Relaxed surfaces of Hf3SiO8 (I-42m)

Miller indices refer to the conventional cell with roughly a = 4.9 Å, c = 10.4 Å. A slab's termination, or an adsorbate's site, needn't be the most stable one. Unless it was free, the lattice is the bulk crystal's, which may come from another functional.

A (001) slab (6 Hf, 16 O and 2 Si atoms), relaxed in r2SCAN with the first 8 atoms held:
24
Lattice="4.9343 0 0 0 4.9343 0 0 0 24.5985" pbc="T T F"
Hf 2.467 0 10.974
Hf 0 2.467 10.974
O 3.997 0.937 11.896
O 0.937 3.997 11.896
O 1.467 1.467 12.703
O 3.467 3.467 12.703
Hf 0 0 13.575
Si 2.467 2.467 13.575
O 1.081 1.081 7.566
O 3.853 3.853 7.566
Si 0 0 8.229
Hf 2.467 2.467 8.426
O 3.912 1.023 9.12
O 1.023 3.912 9.12
O 1.547 1.547 10.101
O 3.388 3.388 10.101
O 3.475 1.459 14.42
O 1.459 3.475 14.42
O 0.957 0.957 15.29
O 3.978 3.978 15.29
Hf 2.467 0 16.167
Hf 0 2.467 16.167
O 3.592 1.342 17.118
O 1.342 3.592 17.118

A (100) slab (15 Hf, 40 O and 5 Si atoms), relaxed in r2SCAN:
60
Lattice="4.9343 0 0 0 10.4054 0 0 0 26.8681" pbc="T T F"
O 1.213 9.468 7.377
O 3.646 1.372 7.521
O 4.071 4.342 7.627
O 0.909 6.519 7.616
Hf 2.789 2.942 8.358
Si 0.15 5.338 8.439
Hf 2.045 8.039 8.411
Hf 4.876 0.139 8.459
O 3.965 8.615 9.044
O 1.386 4.448 9.129
O 1.048 1.739 9.175
O 4.147 5.955 9.679
O 1.436 9.471 9.947
O 3.636 0.696 10.132
O 3.571 3.385 10.075
O 1.621 6.964 10.091
Hf 2.519 5.175 10.925
Hf 4.846 7.717 10.854
Hf 0.078 2.302 10.955
Si 2.475 10.285 10.956
O 1.52 3.44 11.751
O 1.411 0.765 11.851
O 3.429 6.78 11.94
O 3.421 9.367 11.952
O 0.973 5.978 12.348
O 0.904 8.623 12.442
O 3.952 1.57 12.548
O 3.853 4.253 12.51
Hf 2.464 2.674 13.409
Si 4.93 5.152 13.408
Hf 2.466 7.734 13.411
Hf 4.932 10.263 13.41
O 0.976 1.57 14.271
O 1.072 4.254 14.308
O 4.026 8.625 14.378
O 3.95 5.979 14.466
O 1.495 6.781 14.878
O 1.508 9.368 14.869
O 3.518 0.767 14.967
O 3.407 3.442 15.067
Hf 4.85 2.305 15.862
Hf 2.408 5.177 15.892
Si 2.454 10.288 15.863
Hf 0.084 7.721 15.968
O 1.293 0.699 16.687
O 1.356 3.389 16.743
O 3.307 6.968 16.726
O 3.493 9.474 16.873
O 0.781 5.959 17.139
O 3.881 1.743 17.643
O 3.542 4.451 17.687
O 0.964 8.618 17.775
Hf 0.051 0.142 18.36
Si 4.779 5.339 18.379
Hf 2.883 8.041 18.408
Hf 2.14 2.944 18.46
O 0.858 4.344 19.19
O 4.019 6.521 19.201
O 1.282 1.375 19.298
O 3.717 9.469 19.442

A (103) slab (12 Hf, 32 O and 4 Si atoms), relaxed in r2SCAN with the first 18 atoms held:
48
Lattice="4.9343 0 0 -2.4672 9.0471 0 0 0 25.995" pbc="T T F"
O 3.404 5.209 10.97
O -0.937 8.288 11.06
Hf 0 6.506 11.186
O 3.935 2.676 11.765
Hf 2.467 0.973 11.895
O 1.467 8.318 12.025
Hf 2.467 4.488 12.605
O 1.53 2.706 12.73
O 0.937 5.785 12.82
O -1.467 6.683 13.175
Si 2.467 8.002 13.314
O 1 0.275 13.453
O 3.404 1.172 13.808
O -0.937 4.251 13.898
Hf 0 2.469 14.023
O 1.467 7.686 14.603
Hf 0 5.984 14.733
O 1.467 4.282 14.863
O 1.401 5.814 7.509
O 1.837 3.244 7.93
O 0.844 8.508 7.914
O 0.831 0.413 8.115
Si 0.555 6.957 8.223
Hf 2.412 1.473 8.447
O -0.92 6.521 8.789
Hf 2.492 4.818 8.948
O 3.951 3.249 9.176
O 1.436 6.853 9.742
Hf 2.501 8.675 9.679
O 3.45 0.836 10.073
O 1.063 1.728 10.306
Si -0.014 3.013 10.453
O 1.018 4.332 10.535
Hf 2.508 0.361 15.421
O 0.926 1.644 15.618
O -0.982 7.64 15.677
O 3.417 2.527 15.949
Si 2.427 3.838 16.14
O -1.336 5.023 16.321
O 1.022 6.23 16.831
O 3.706 0.141 16.971
Hf 2.627 7.598 17.21
O 1.393 3.589 17.367
Hf -0.014 1.828 17.471
O 1.01 0.244 17.999
Hf -0.202 5.071 18.02
O -0.752 3.277 18.64
O -1.467 6.45 18.603

A (112) slab (12 Hf, 32 O and 4 Si atoms), relaxed in r2SCAN with the first 20 atoms held:
48
Lattice="6.2643 0 0 0 6.9782 0 0 0 25.8663" pbc="T T F"
O 4.511 0 11.167
Hf 2.378 0 11.333
Hf 5.51 1.745 11.333
Si 2.378 3.489 11.333
Hf 5.51 5.234 11.333
O 3.102 2.075 11.819
O 3.102 4.903 11.819
O 0.866 3.489 12.021
O 0.497 0 12.571
O 5.304 2.164 13.296
O 5.304 4.815 13.296
O 3.034 0 13.369
O 2.567 3.489 14.065
Si 0.434 0 14.231
Hf 3.566 1.745 14.231
Hf 0.434 3.489 14.231
Hf 3.566 5.234 14.231
O 1.159 1.414 14.717
O 1.159 5.564 14.717
O 5.187 0 14.919
O 2.984 2.142 7.548
O 2.984 4.836 7.548
O 0.758 0 7.596
O 0.126 3.489 7.913
Hf 1.253 1.746 8.364
Hf 4.168 3.489 8.399
Hf 1.253 5.233 8.364
O 5.073 1.416 9.042
O 5.073 5.563 9.042
Si 4.388 0 9.175
O 2.805 0 9.27
O 2.381 3.489 9.693
O 0.981 1.332 10.402
O 0.981 5.646 10.402
O 4.98 3.489 10.472
O 4.802 3.489 15.487
O 3.329 1.323 16.14
O 3.329 5.655 16.14
O 1.096 3.489 16.294
Hf 4.67 0 17.149
Hf 1.685 1.718 17.128
Hf 1.685 5.261 17.128
O 0.6 0 17.154
Si 4.706 3.489 17.185
O 5.456 2.065 17.631
O 5.456 4.913 17.631
O 3.12 3.489 17.774
O 2.952 0 18.23
